Relaxed crystal structures

LiTlSe (P4/nmm), relaxed in r2SCAN+rVV10:
{"group": "P4/nmm", "origin": 2, "cell": {"a": 4.134, "c": 8.286}, "sites": [["Li", "2a", 0.75, 0.25, 0], ["Tl", "2c", 0.25, 0.25, 0.351], ["Se", "2c", 0.25, 0.25, 0.817]]}

RbZnP (P4/nmm), relaxed in r2SCAN+rVV10:
{"group": "P4/nmm", "origin": 2, "cell": {"a": 4.211, "c": 7.995}, "sites": [["Zn", "2a", 0.75, 0.25, 0], ["Rb", "2c", 0.25, 0.25, 0.3508], ["P", "2c", 0.25, 0.25, 0.8292]]}
